Relaxed structures from a DFT study of Zn at the coincidence interface of Cu(111) with Ti-terminated TiN(111)

They can include metastable forms and reference structures, such as a clean host or a free molecule. Learned potentials proposed many of the starting structures, and made any amorphous part.

A periodic cell (Cu83N27Ti36Zn), relaxed in r2SCAN with the first 30 atoms held:
147
Lattice="7.5849 4.3791 0 -7.5849 4.3791 0 0 0 24.2582" pbc="T T T"
N 0.834 1.48 19.421
N -1.695 2.94 19.379
N 3.362 2.94 19.379
N -4.223 4.399 19.422
N 0.834 4.399 19.422
N 5.89 4.399 19.422
N -1.695 5.859 19.421
N 3.362 5.859 19.421
N 0.834 7.319 19.379
Ti -2.522 1.507 20.564
Ti 2.535 1.507 20.564
Ti -0.041 2.94 20.564
Ti 5.016 2.94 20.564
Ti -2.522 4.372 20.564
Ti 2.535 4.372 20.564
Ti 0.006 5.886 20.564
Ti 2.488 7.319 20.564
Ti 0.006 8.751 20.564
Cu -0.501 0.865 22.843
Cu -4.088 2.943 22.843
Cu -1.695 2.94 22.771
Cu 0.969 2.943 22.843
Cu 3.362 2.94 22.771
Cu -5.552 5.01 22.843
Cu -0.495 5.01 22.843
Cu 4.561 5.01 22.843
Cu -3.029 5.244 22.843
Cu 2.027 5.244 22.843
Cu -1.56 7.322 22.843
Cu 0.834 7.319 22.771
Cu -2.937 2.186 0.651
Cu -0.422 2.239 0.651
Cu 2.12 2.186 0.652
Cu -6.781 4.39 0.652
Cu -4.223 4.399 0.656
Cu -1.724 4.39 0.652
Cu 0.834 4.398 0.656
Cu 3.332 4.39 0.652
Cu 5.89 4.398 0.656
Cu -2.95 6.618 0.652
Cu -0.408 6.565 0.652
Cu 2.107 6.618 0.652
Cu -1.69 1.478 2.714
Cu 0.833 1.477 2.709
Cu -5.489 3.672 2.715
Cu -2.963 3.662 2.714
Cu -0.432 3.672 2.714
Cu 2.094 3.662 2.717
Cu 4.624 3.671 2.716
Cu -4.218 5.858 2.716
Cu -1.695 5.855 2.709
Cu 0.839 5.857 2.715
Cu 3.362 5.856 2.708
Cu -0.435 8.041 2.716
Cu -0.43 0.746 4.774
Cu -4.224 2.937 4.775
Cu -1.694 2.938 4.771
Cu 0.834 2.937 4.774
Cu 3.363 2.938 4.777
Cu -5.487 5.128 4.775
Cu -2.958 5.125 4.774
Cu -0.428 5.127 4.773
Cu 2.101 5.127 4.776
Cu 4.629 5.127 4.773
Cu -1.695 7.313 4.776
Cu 0.834 7.317 4.774
Cu -2.958 2.212 6.829
Cu -0.43 2.203 6.83
Cu 2.097 2.213 6.837
Cu -6.744 4.397 6.835
Cu -4.222 4.399 6.84
Cu -1.686 4.397 6.829
Cu 0.841 4.398 6.84
Cu 3.373 4.398 6.836
Cu 5.893 4.392 6.839
Cu -2.959 6.58 6.837
Cu -0.428 6.589 6.835
Cu 2.099 6.584 6.836
Cu -1.721 1.476 8.886
Cu 0.837 1.476 8.894
Cu -5.478 3.637 8.902
Cu -0.411 3.64 8.886
Cu 4.637 3.631 8.903
Cu -2.941 3.692 8.886
Cu 2.127 3.689 8.903
Cu -4.252 5.866 8.904
Cu -1.69 5.854 8.894
Cu 0.811 5.866 8.902
Cu 3.366 5.856 8.894
Cu -0.406 8.063 8.901
Cu -0.483 0.847 10.968
Cu -4.101 2.935 10.969
Zn -1.69 2.935 11.031
Cu 0.978 2.929 10.974
Cu -5.548 5.014 10.969
Cu -0.481 5.023 10.967
Cu 4.558 5.006 10.973
Cu -3.017 5.249 10.974
Cu 2.043 5.24 10.971
Cu -1.56 7.31 10.97
Cu 3.366 2.936 11.06
Cu 0.838 7.315 11.064
Ti -2.522 1.502 13.272
Ti 2.536 1.506 13.26
Ti -0.035 2.937 13.272
Ti 5.017 2.935 13.26
Ti -2.521 4.371 13.272
Ti 2.539 4.368 13.26
Ti 0.007 5.886 13.264
Ti 2.489 7.314 13.264
Ti 0.011 8.748 13.264
N -0.845 1.468 14.423
N -3.389 2.937 14.423
N 1.669 2.938 14.422
N -5.902 4.406 14.42
N -0.846 4.406 14.423
N 4.211 4.404 14.421
N -3.375 5.849 14.422
N 1.683 5.847 14.42
N -0.861 7.317 14.421
Ti 0.836 1.478 15.642
Ti 3.364 2.938 15.647
Ti -4.222 4.398 15.641
Ti 0.836 4.399 15.64
Ti 5.892 4.397 15.641
Ti -1.693 5.858 15.641
Ti 3.363 5.857 15.641
Ti 0.835 7.317 15.648
Ti -1.693 2.938 15.652
N -0.009 0.019 16.914
N -2.537 1.478 16.915
N 2.52 1.479 16.914
N -5.065 2.938 16.914
N -0.008 2.939 16.915
N 5.048 2.938 16.914
N -2.537 4.398 16.915
N 2.52 4.398 16.914
N -0.008 5.858 16.914
Ti -0.85 1.475 18.186
Ti -3.385 2.939 18.186
Ti 1.671 2.939 18.185
Ti -5.906 4.402 18.185
Ti -0.85 4.403 18.186
Ti 4.207 4.403 18.185
Ti -3.378 5.854 18.186
Ti 1.678 5.854 18.185
Ti -0.857 7.318 18.185

A periodic cell (Cu83N27Ti36Zn), relaxed in r2SCAN with the first 30 atoms held:
147
Lattice="7.5849 4.3791 0 -7.5849 4.3791 0 0 0 24.2582" pbc="T T T"
N 0.834 1.48 19.421
N -1.695 2.94 19.379
N 3.362 2.94 19.379
N -4.223 4.399 19.422
N 0.834 4.399 19.422
N 5.89 4.399 19.422
N -1.695 5.859 19.421
N 3.362 5.859 19.421
N 0.834 7.319 19.379
Ti -2.522 1.507 20.564
Ti 2.535 1.507 20.564
Ti -0.041 2.94 20.564
Ti 5.016 2.94 20.564
Ti -2.522 4.372 20.564
Ti 2.535 4.372 20.564
Ti 0.006 5.886 20.564
Ti 2.488 7.319 20.564
Ti 0.006 8.751 20.564
Cu -0.501 0.865 22.843
Cu -4.088 2.943 22.843
Cu -1.695 2.94 22.771
Cu 0.969 2.943 22.843
Cu 3.362 2.94 22.771
Cu -5.552 5.01 22.843
Cu -0.495 5.01 22.843
Cu 4.561 5.01 22.843
Cu -3.029 5.244 22.843
Cu 2.027 5.244 22.843
Cu -1.56 7.322 22.843
Cu 0.834 7.319 22.771
Cu -2.933 2.183 0.651
Cu -0.419 2.234 0.651
Cu 2.123 2.183 0.651
Cu -6.778 4.386 0.653
Cu -4.22 4.395 0.656
Cu -1.722 4.386 0.652
Cu 0.837 4.395 0.656
Cu 3.335 4.386 0.653
Cu 5.894 4.394 0.656
Cu -2.947 6.614 0.653
Cu -0.405 6.561 0.651
Cu 2.11 6.614 0.652
Cu -1.684 1.471 2.714
Cu 0.839 1.469 2.708
Cu -5.484 3.665 2.716
Cu -2.957 3.656 2.715
Cu -0.427 3.665 2.713
Cu 2.099 3.656 2.715
Cu 4.629 3.665 2.716
Cu -1.69 5.848 2.708
Cu 3.369 5.849 2.709
Cu -4.214 5.851 2.715
Cu 0.845 5.85 2.714
Cu -0.429 8.033 2.715
Cu -0.423 0.733 4.772
Cu -4.216 2.927 4.777
Cu -1.687 2.928 4.771
Cu 0.84 2.926 4.773
Cu 3.369 2.929 4.776
Cu -5.479 5.117 4.776
Cu -2.954 5.117 4.773
Cu -0.421 5.117 4.772
Cu 2.109 5.117 4.773
Cu 4.637 5.117 4.776
Cu -1.689 7.303 4.776
Cu 0.842 7.306 4.775
Cu -2.949 2.199 6.835
Cu -0.422 2.183 6.827
Cu 2.107 2.199 6.835
Cu -6.735 4.381 6.836
Cu -4.213 4.385 6.845
Cu -1.684 4.387 6.826
Cu 0.854 4.387 6.833
Cu 3.382 4.386 6.837
Cu 5.903 4.379 6.843
Cu -2.952 6.569 6.838
Cu -0.422 6.577 6.834
Cu 2.109 6.57 6.837
Cu 0.857 1.448 8.899
Cu -1.719 1.457 8.903
Cu -5.466 3.619 8.906
Zn -0.406 3.615 8.916
Cu 4.649 3.619 8.906
Cu -2.937 3.672 8.906
Cu 2.147 3.671 8.907
Cu -4.237 5.85 8.905
Cu -1.685 5.848 8.899
Cu 3.375 5.839 8.898
Cu 0.822 5.86 8.905
Cu -0.396 8.051 8.905
Cu -0.475 0.849 10.972
Cu -4.086 2.911 10.976
Cu 0.99 2.909 10.995
Cu -5.529 4.997 10.975
Cu -0.485 5.01 10.988
Cu 4.578 5.004 10.973
Cu -3.006 5.224 10.974
Cu 2.049 5.226 10.973
Cu -1.554 7.3 10.977
Cu -1.69 2.923 11.08
Cu 3.383 2.925 11.064
Cu 0.844 7.305 11.065
Ti -2.521 1.506 13.264
Ti 2.535 1.508 13.263
Ti -0.041 2.938 13.269
Ti 5.018 2.936 13.264
Ti -2.518 4.369 13.264
Ti 2.538 4.367 13.262
Ti 0.009 5.888 13.267
Ti 2.489 7.316 13.264
Ti 0.01 8.748 13.263
N -0.846 1.468 14.422
N -3.39 2.938 14.422
N 1.667 2.938 14.424
N -5.902 4.407 14.421
N -0.846 4.408 14.423
N 4.211 4.406 14.421
N -3.374 5.848 14.421
N 1.684 5.848 14.421
N -0.861 7.318 14.423
Ti 0.835 1.478 15.642
Ti -1.694 2.939 15.648
Ti 3.363 2.939 15.647
Ti -4.222 4.399 15.64
Ti 0.835 4.399 15.641
Ti 5.892 4.399 15.64
Ti -1.693 5.858 15.642
Ti 3.363 5.858 15.64
Ti 0.836 7.318 15.648
N -0.009 0.019 16.914
N -2.537 1.479 16.914
N 2.52 1.479 16.914
N -5.065 2.939 16.914
N -0.009 2.939 16.915
N 5.048 2.939 16.914
N -2.537 4.399 16.914
N 2.52 4.398 16.914
N -0.008 5.859 16.914
Ti -0.85 1.475 18.186
Ti -3.385 2.939 18.185
Ti 1.671 2.939 18.185
Ti -5.906 4.403 18.185
Ti -0.85 4.403 18.186
Ti 4.207 4.403 18.185
Ti -3.378 5.854 18.186
Ti 1.678 5.854 18.186
Ti -0.857 7.318 18.185

A periodic cell (Cu83N27Ti36Zn), relaxed in r2SCAN with the first 30 atoms held:
147
Lattice="7.5849 4.3791 0 -7.5849 4.3791 0 0 0 24.2582" pbc="T T T"
N 0.834 1.48 19.421
N -1.695 2.94 19.379
N 3.362 2.94 19.379
N -4.223 4.399 19.422
N 0.834 4.399 19.422
N 5.89 4.399 19.422
N -1.695 5.859 19.421
N 3.362 5.859 19.421
N 0.834 7.319 19.379
Ti -2.522 1.507 20.564
Ti 2.535 1.507 20.564
Ti -0.041 2.94 20.564
Ti 5.016 2.94 20.564
Ti -2.522 4.372 20.564
Ti 2.535 4.372 20.564
Ti 0.006 5.886 20.564
Ti 2.488 7.319 20.564
Ti 0.006 8.751 20.564
Cu -0.501 0.865 22.843
Cu -4.088 2.943 22.843
Cu -1.695 2.94 22.771
Cu 0.969 2.943 22.843
Cu 3.362 2.94 22.771
Cu -5.552 5.01 22.843
Cu -0.495 5.01 22.843
Cu 4.561 5.01 22.843
Cu -3.029 5.244 22.843
Cu 2.027 5.244 22.843
Cu -1.56 7.322 22.843
Cu 0.834 7.319 22.771
Cu -2.934 2.186 0.652
Cu -0.42 2.238 0.651
Cu 2.123 2.186 0.651
Cu -6.779 4.389 0.652
Cu -4.22 4.398 0.655
Cu -1.722 4.39 0.653
Cu 0.836 4.398 0.656
Cu 3.335 4.39 0.653
Cu 5.893 4.398 0.655
Cu -2.947 6.617 0.652
Cu -0.406 6.565 0.651
Cu 2.109 6.617 0.652
Cu -1.685 1.478 2.714
Cu 0.839 1.476 2.706
Cu -5.485 3.671 2.715
Cu -2.96 3.662 2.715
Cu -0.428 3.671 2.715
Cu 2.099 3.661 2.715
Cu 4.63 3.672 2.715
Cu -4.213 5.857 2.714
Cu -1.69 5.855 2.709
Cu 0.843 5.855 2.715
Cu 3.367 5.855 2.71
Cu -0.43 8.04 2.715
Cu -0.423 0.745 4.771
Cu -4.219 2.935 4.777
Cu -1.692 2.939 4.772
Cu 0.839 2.934 4.772
Cu 3.372 2.939 4.772
Cu -5.479 5.126 4.771
Cu -2.953 5.126 4.776
Cu -0.423 5.125 4.776
Cu 2.105 5.123 4.776
Cu 4.635 5.127 4.775
Cu -1.688 7.314 4.777
Cu 0.84 7.312 4.772
Cu -2.953 2.212 6.836
Cu -0.429 2.205 6.825
Cu 2.113 2.214 6.824
Cu -6.735 4.388 6.824
Cu -4.213 4.394 6.843
Cu -1.681 4.396 6.837
Cu 0.844 4.394 6.843
Cu 3.381 4.396 6.836
Cu 5.901 4.395 6.843
Cu -2.949 6.582 6.838
Cu -0.422 6.587 6.837
Cu 2.105 6.577 6.837
Cu -1.724 1.485 8.906
Zn 0.848 1.474 8.906
Cu -5.461 3.621 8.906
Cu -0.417 3.643 8.907
Cu 4.648 3.633 8.904
Cu -2.926 3.686 8.904
Cu 2.139 3.696 8.906
Cu -4.228 5.864 8.906
Cu -1.681 5.853 8.899
Cu 0.817 5.862 8.904
Cu 3.376 5.853 8.897
Cu -0.402 8.054 8.906
Cu -0.488 0.857 10.988
Cu -4.077 2.925 10.976
Cu 0.982 2.942 10.992
Cu -5.526 5 10.988
Cu -0.476 5.018 10.973
Cu 4.574 5.011 10.972
Cu -2.998 5.233 10.973
Cu 2.055 5.242 10.972
Cu -1.558 7.307 10.977
Cu -1.68 2.94 11.067
Cu 3.379 2.93 11.067
Cu 0.842 7.313 11.067
Ti -2.52 1.506 13.262
Ti 2.536 1.509 13.267
Ti -0.041 2.934 13.268
Ti 5.018 2.936 13.265
Ti -2.519 4.367 13.265
Ti 2.538 4.367 13.262
Ti 0.008 5.885 13.265
Ti 2.489 7.315 13.262
Ti 0.012 8.745 13.267
N -0.846 1.467 14.423
N -3.39 2.937 14.421
N 1.666 2.938 14.424
N -5.901 4.406 14.423
N -0.846 4.406 14.422
N 4.211 4.406 14.42
N -3.373 5.847 14.422
N 1.683 5.847 14.421
N -0.861 7.316 14.423
Ti 0.835 1.478 15.643
Ti -1.693 2.938 15.648
Ti 3.364 2.939 15.648
Ti -4.221 4.398 15.64
Ti 0.835 4.398 15.64
Ti 5.892 4.398 15.64
Ti -1.693 5.857 15.642
Ti 3.364 5.857 15.64
Ti 0.836 7.317 15.648
N -0.009 0.019 16.915
N -2.537 1.479 16.914
N 2.52 1.479 16.914
N -5.065 2.938 16.914
N -0.009 2.939 16.915
N 5.048 2.938 16.915
N -2.537 4.398 16.914
N 2.52 4.398 16.914
N -0.008 5.858 16.914
Ti -0.85 1.475 18.186
Ti -3.385 2.939 18.185
Ti 1.671 2.939 18.185
Ti -5.906 4.403 18.186
Ti -0.85 4.403 18.186
Ti 4.207 4.403 18.185
Ti -3.379 5.854 18.186
Ti 1.678 5.854 18.185
Ti -0.857 7.318 18.185

A periodic cell (Cu83N27Ti36Zn), relaxed in r2SCAN with the first 30 atoms held:
147
Lattice="7.5849 4.3791 0 -7.5849 4.3791 0 0 0 24.2582" pbc="T T T"
N 0.834 1.48 19.421
N -1.695 2.94 19.379
N 3.362 2.94 19.379
N -4.223 4.399 19.422
N 0.834 4.399 19.422
N 5.89 4.399 19.422
N -1.695 5.859 19.421
N 3.362 5.859 19.421
N 0.834 7.319 19.379
Ti -2.522 1.507 20.564
Ti 2.535 1.507 20.564
Ti -0.041 2.94 20.564
Ti 5.016 2.94 20.564
Ti -2.522 4.372 20.564
Ti 2.535 4.372 20.564
Ti 0.006 5.886 20.564
Ti 2.488 7.319 20.564
Ti 0.006 8.751 20.564
Cu -0.501 0.865 22.843
Cu -4.088 2.943 22.843
Cu -1.695 2.94 22.771
Cu 0.969 2.943 22.843
Cu 3.362 2.94 22.771
Cu -5.552 5.01 22.843
Cu -0.495 5.01 22.843
Cu 4.561 5.01 22.843
Cu -3.029 5.244 22.843
Cu 2.027 5.244 22.843
Cu -1.56 7.322 22.843
Cu 0.834 7.319 22.771
Cu 2.14 2.186 0.649
Cu -2.917 2.186 0.65
Cu -0.401 2.238 0.651
Cu -6.762 4.389 0.653
Cu -4.203 4.398 0.656
Cu -1.705 4.39 0.654
Cu 0.853 4.398 0.655
Cu 3.352 4.39 0.653
Cu 5.91 4.398 0.656
Cu -2.93 6.617 0.652
Cu -0.389 6.566 0.65
Cu 2.127 6.617 0.652
Cu -1.652 1.478 2.714
Cu 0.871 1.476 2.707
Cu -5.453 3.67 2.716
Cu -2.927 3.662 2.717
Cu -0.396 3.671 2.714
Cu 2.131 3.662 2.714
Cu 4.662 3.671 2.715
Cu -4.181 5.857 2.714
Cu -1.658 5.855 2.709
Cu 0.876 5.856 2.714
Cu 3.399 5.856 2.709
Cu -0.398 8.04 2.717
Cu -0.375 0.745 4.772
Cu -4.17 2.935 4.778
Cu -1.64 2.939 4.772
Cu 0.887 2.935 4.771
Cu 3.418 2.938 4.772
Cu -5.431 5.125 4.773
Cu -2.906 5.126 4.776
Cu -0.376 5.127 4.774
Cu 2.153 5.124 4.772
Cu 4.684 5.128 4.773
Cu -1.642 7.314 4.777
Cu 0.888 7.314 4.775
Cu -2.885 2.213 6.833
Cu -0.359 2.202 6.828
Cu 2.171 2.212 6.826
Cu -6.673 4.391 6.832
Cu -4.152 4.395 6.846
Cu -1.621 4.398 6.834
Cu 0.907 4.395 6.836
Cu 3.444 4.398 6.831
Cu 5.966 4.396 6.841
Cu -2.889 6.581 6.837
Cu -0.36 6.59 6.837
Cu 2.169 6.577 6.835
Cu -1.631 1.487 8.898
Cu 0.93 1.468 8.877
Cu -5.394 3.623 8.9
Cu -0.343 3.636 8.884
Cu 4.725 3.634 8.896
Cu -2.855 3.688 8.908
Cu 2.212 3.694 8.888
Cu -4.163 5.865 8.901
Cu -1.604 5.858 8.897
Cu 0.893 5.863 8.901
Cu 3.462 5.86 8.891
Cu -0.325 8.066 8.908
Cu -0.375 0.866 10.963
Cu -3.991 2.934 10.993
Zn 1.066 2.939 10.956
Cu -5.421 4.983 10.959
Cu -0.383 5.013 10.961
Cu 4.684 5.011 10.957
Cu -2.901 5.251 10.963
Cu 2.169 5.278 10.959
Cu -1.478 7.313 10.992
Cu -1.604 2.937 11.068
Cu 3.468 2.942 11.053
Cu 0.91 7.318 11.063
Ti -2.529 1.509 13.259
Ti 2.525 1.512 13.261
Ti -0.048 2.935 13.298
Ti 5.017 2.935 13.265
Ti -2.528 4.365 13.26
Ti 2.526 4.361 13.259
Ti -0.001 5.891 13.264
Ti 2.489 7.314 13.261
Ti 0.001 8.742 13.264
N -0.855 1.464 14.424
N -3.395 2.937 14.424
N 1.661 2.937 14.432
N -5.908 4.406 14.417
N -0.854 4.41 14.423
N 4.204 4.406 14.416
N -3.381 5.847 14.417
N 1.677 5.847 14.418
N -0.867 7.317 14.428
Ti 0.83 1.476 15.646
Ti 3.357 2.938 15.646
Ti -4.227 4.398 15.638
Ti 0.831 4.4 15.644
Ti 5.886 4.4 15.641
Ti -1.698 5.855 15.642
Ti 3.358 5.857 15.639
Ti 0.832 7.318 15.647
Ti -1.699 2.938 15.651
N -0.012 0.018 16.915
N -2.541 1.478 16.914
N 2.518 1.479 16.914
N -5.068 2.938 16.913
N -0.012 2.939 16.916
N 5.044 2.938 16.914
N -2.541 4.399 16.915
N 2.517 4.398 16.914
N -0.011 5.859 16.915
Ti -0.852 1.475 18.187
Ti -3.387 2.939 18.184
Ti 1.67 2.939 18.185
Ti -5.907 4.402 18.185
Ti -0.851 4.403 18.187
Ti 4.205 4.403 18.185
Ti -3.38 5.854 18.186
Ti 1.677 5.854 18.186
Ti -0.858 7.318 18.185

A periodic cell (Cu84N27Ti36Zn), relaxed in r2SCAN with the first 30 atoms held:
148
Lattice="7.5849 4.3791 0 -7.5849 4.3791 0 0 0 24.2582" pbc="T T T"
N 0.834 1.48 19.421
N -1.695 2.94 19.379
N 3.362 2.94 19.379
N -4.223 4.399 19.422
N 0.834 4.399 19.422
N 5.89 4.399 19.422
N -1.695 5.859 19.421
N 3.362 5.859 19.421
N 0.834 7.319 19.379
Ti -2.522 1.507 20.564
Ti 2.535 1.507 20.564
Ti -0.041 2.94 20.564
Ti 5.016 2.94 20.564
Ti -2.522 4.372 20.564
Ti 2.535 4.372 20.564
Ti 0.006 5.886 20.564
Ti 2.488 7.319 20.564
Ti 0.006 8.751 20.564
Cu -0.501 0.865 22.843
Cu -4.088 2.943 22.843
Cu -1.695 2.94 22.771
Cu 0.969 2.943 22.843
Cu 3.362 2.94 22.771
Cu -5.552 5.01 22.843
Cu -0.495 5.01 22.843
Cu 4.561 5.01 22.843
Cu -3.029 5.244 22.843
Cu 2.027 5.244 22.843
Cu -1.56 7.322 22.843
Cu 0.834 7.319 22.771
Cu -2.932 2.186 0.638
Cu -0.418 2.241 0.639
Cu 2.125 2.187 0.638
Cu -6.778 4.391 0.639
Cu -4.219 4.4 0.643
Cu -1.722 4.391 0.64
Cu 0.838 4.399 0.643
Cu 3.335 4.391 0.64
Cu 5.895 4.399 0.642
Cu -2.946 6.62 0.639
Cu -0.404 6.566 0.639
Cu 2.111 6.619 0.639
Cu -1.683 1.479 2.69
Cu 0.84 1.478 2.684
Cu -5.482 3.674 2.691
Cu -2.957 3.664 2.692
Cu -0.426 3.673 2.691
Cu 2.1 3.665 2.691
Cu 4.631 3.674 2.692
Cu -4.211 5.86 2.691
Cu -1.688 5.858 2.684
Cu 0.846 5.859 2.691
Cu 3.369 5.857 2.686
Cu -0.427 8.044 2.692
Cu -0.42 0.749 4.741
Cu -4.213 2.939 4.742
Cu -1.687 2.936 4.736
Cu 0.842 2.939 4.741
Cu 3.369 2.945 4.736
Cu -5.477 5.131 4.741
Cu -2.951 5.131 4.74
Cu -0.421 5.128 4.739
Cu 2.107 5.131 4.741
Cu 4.636 5.129 4.741
Cu -1.684 7.319 4.74
Cu 0.848 7.321 4.736
Cu -2.949 2.204 6.795
Cu -0.423 2.214 6.79
Cu 2.118 2.217 6.79
Cu -6.736 4.394 6.79
Cu -4.215 4.393 6.796
Cu -1.679 4.389 6.777
Cu 0.858 4.4 6.795
Cu 3.371 4.409 6.795
Cu 5.9 4.41 6.797
Cu -2.957 6.596 6.777
Cu -0.407 6.6 6.777
Cu 2.121 6.592 6.795
Cu -1.68 5.861 8.748
Cu 0.852 1.482 8.794
Cu -2.933 3.653 8.827
Cu -0.355 3.688 8.843
Cu 4.623 3.67 8.829
Cu -4.221 5.801 8.845
Cu 0.858 5.88 8.825
Cu -0.459 8.093 8.846
Cu -1.699 1.532 8.88
Cu -5.503 3.627 8.88
Cu 2.168 3.666 8.881
Cu 3.378 5.86 8.888
Cu -2.747 5.01 10.836
Cu -0.41 5.358 10.829
Cu -1.883 7.206 10.837
Cu -3.378 2.565 11.044
Cu 3.894 4.585 11.045
Cu 2.012 6.032 11.043
Cu 3.234 2.386 11.061
Cu -1.142 3.095 11.054
Cu 1.277 3.783 11.12
Cu -4.954 4.325 11.124
Cu 6.205 5.079 11.124
Cu 0.44 7.709 11.061
Zn 0.84 1.473 11.167
Ti 5.028 2.954 13.247
Ti -2.541 4.367 13.246
Ti 0.019 5.865 13.245
Ti -0.001 0.021 13.313
Ti -2.537 1.482 13.285
Ti 2.514 1.479 13.314
Ti -5.068 2.931 13.284
Ti -0.005 2.926 13.311
Ti 2.528 4.393 13.285
N -3.381 2.938 14.438
N -0.85 4.405 14.412
N 4.209 4.396 14.439
N -3.37 5.851 14.414
N 1.677 5.853 14.437
N -0.859 7.31 14.414
N -0.852 1.477 14.455
N 1.68 2.937 14.455
N -5.907 4.393 14.455
Ti -1.692 5.856 15.632
Ti 0.835 1.478 15.675
Ti -1.695 2.944 15.658
Ti 3.37 2.937 15.658
Ti -4.215 4.395 15.651
Ti 0.834 4.403 15.651
Ti 5.888 4.393 15.652
Ti 3.364 5.856 15.652
Ti 0.831 7.311 15.658
N -0.01 0.015 16.925
N -2.536 1.479 16.921
N 2.523 1.479 16.925
N -5.066 2.938 16.921
N -0.01 2.94 16.925
N 5.05 2.935 16.919
N -2.535 4.401 16.919
N 2.52 4.397 16.921
N -0.012 5.857 16.918
Ti -0.85 1.474 18.192
Ti -3.385 2.938 18.189
Ti 1.672 2.939 18.192
Ti -5.905 4.402 18.192
Ti -0.85 4.404 18.187
Ti 4.207 4.402 18.189
Ti -3.377 5.853 18.188
Ti 1.678 5.854 18.19
Ti -0.858 7.317 18.188

A periodic cell (Cu84N27Ti36Zn), relaxed in r2SCAN with the first 30 atoms held:
148
Lattice="7.5849 4.3791 0 -7.5849 4.3791 0 0 0 24.2582" pbc="T T T"
N 0.834 1.48 19.421
N -1.695 2.94 19.379
N 3.362 2.94 19.379
N -4.223 4.399 19.422
N 0.834 4.399 19.422
N 5.89 4.399 19.422
N -1.695 5.859 19.421
N 3.362 5.859 19.421
N 0.834 7.319 19.379
Ti -2.522 1.507 20.564
Ti 2.535 1.507 20.564
Ti -0.041 2.94 20.564
Ti 5.016 2.94 20.564
Ti -2.522 4.372 20.564
Ti 2.535 4.372 20.564
Ti 0.006 5.886 20.564
Ti 2.488 7.319 20.564
Ti 0.006 8.751 20.564
Cu -0.501 0.865 22.843
Cu -4.088 2.943 22.843
Cu -1.695 2.94 22.771
Cu 0.969 2.943 22.843
Cu 3.362 2.94 22.771
Cu -5.552 5.01 22.843
Cu -0.495 5.01 22.843
Cu 4.561 5.01 22.843
Cu -3.029 5.244 22.843
Cu 2.027 5.244 22.843
Cu -1.56 7.322 22.843
Cu 0.834 7.319 22.771
Cu -2.932 2.188 0.638
Cu -0.417 2.24 0.639
Cu 2.125 2.187 0.639
Cu -6.779 4.391 0.639
Cu -4.22 4.4 0.645
Cu -1.723 4.391 0.64
Cu 0.837 4.4 0.641
Cu 3.335 4.393 0.64
Cu 5.894 4.401 0.644
Cu -2.947 6.621 0.639
Cu -0.406 6.566 0.638
Cu 2.11 6.621 0.639
Cu -1.683 1.482 2.691
Cu 0.842 1.478 2.685
Cu -5.484 3.676 2.695
Cu -2.958 3.665 2.696
Cu -0.427 3.674 2.689
Cu 2.1 3.667 2.689
Cu 4.629 3.676 2.691
Cu -4.211 5.86 2.695
Cu -1.692 5.857 2.685
Cu 0.842 5.86 2.688
Cu 3.367 5.862 2.685
Cu -0.429 8.044 2.691
Cu -0.418 0.753 4.736
Cu -1.685 2.942 4.738
Cu 0.846 2.941 4.736
Cu 3.369 2.944 4.739
Cu -5.474 5.132 4.749
Cu -0.424 5.126 4.735
Cu 2.103 5.135 4.736
Cu 4.632 5.134 4.736
Cu -1.689 7.316 4.736
Cu 0.84 7.32 4.739
Cu -4.219 2.944 4.75
Cu -2.952 5.126 4.75
Cu -2.942 2.225 6.785
Cu -0.403 2.222 6.78
Cu 2.111 2.218 6.799
Cu -6.731 4.393 6.786
Cu -4.21 4.402 6.826
Cu -1.678 4.399 6.799
Cu 0.846 4.402 6.794
Cu 3.359 4.411 6.781
Cu 5.903 4.402 6.768
Cu -2.959 6.59 6.786
Cu -0.418 6.575 6.781
Cu 2.104 6.591 6.8
Cu 0.844 1.438 8.825
Cu -1.644 1.506 8.785
Cu 4.601 3.695 8.787
Cu -1.718 5.889 8.825
Cu 3.416 5.885 8.824
Cu -0.417 8.009 8.789
Cu -5.456 3.612 8.88
Cu -2.899 3.72 8.88
Cu -0.403 3.69 8.873
Cu 2.089 3.678 8.874
Cu 0.855 5.844 8.874
Cu -4.271 5.881 8.879
Cu -0.393 0.538 10.839
Cu 4.812 5.264 10.832
Cu -1.887 7.408 10.838
Cu -1.149 2.73 11.019
Cu 3.288 3.52 11.022
Zn 0.837 4.401 11.034
Cu 0.385 6.957 11.025
Cu 1.367 2.142 11.085
Cu -1.385 5.079 11.086
Cu 2.538 5.98 11.085
Cu -3.42 3.268 11.161
Cu -5.598 4.274 11.166
Cu -3.639 5.66 11.166
Ti -2.54 1.502 13.251
Ti 2.523 1.483 13.307
Ti -5.07 2.934 13.307
Ti -0.002 2.947 13.283
Ti 5.029 2.919 13.252
Ti -7.567 4.384 13.253
Ti -2.53 4.391 13.307
Ti 2.509 4.392 13.284
Ti 0.002 5.846 13.284
N -0.847 1.472 14.409
N -3.379 2.933 14.449
N -5.909 4.398 14.45
N -0.845 4.394 14.449
N 4.208 4.401 14.41
N 1.674 5.851 14.45
N -0.856 7.314 14.411
N 1.676 2.942 14.45
N -3.375 5.857 14.451
Ti 5.892 4.397 15.629
Ti 0.832 1.474 15.652
Ti -1.692 2.929 15.657
Ti 3.37 2.942 15.657
Ti -4.221 4.397 15.661
Ti 0.836 4.397 15.664
Ti -1.694 5.861 15.652
Ti 3.369 5.855 15.652
Ti 0.828 7.32 15.658
N -0.013 0.018 16.918
N -2.534 1.474 16.917
N 2.519 1.481 16.923
N -5.067 2.935 16.923
N -0.01 2.937 16.924
N 5.051 2.942 16.918
N -2.534 4.397 16.923
N 2.522 4.397 16.924
N -0.009 5.859 16.925
Ti -0.85 1.473 18.188
Ti -3.385 2.938 18.19
Ti 1.671 2.938 18.192
Ti -5.907 4.403 18.191
Ti -0.85 4.402 18.192
Ti 4.208 4.403 18.187
Ti -3.378 5.854 18.191
Ti 1.679 5.854 18.192
Ti -0.858 7.319 18.188
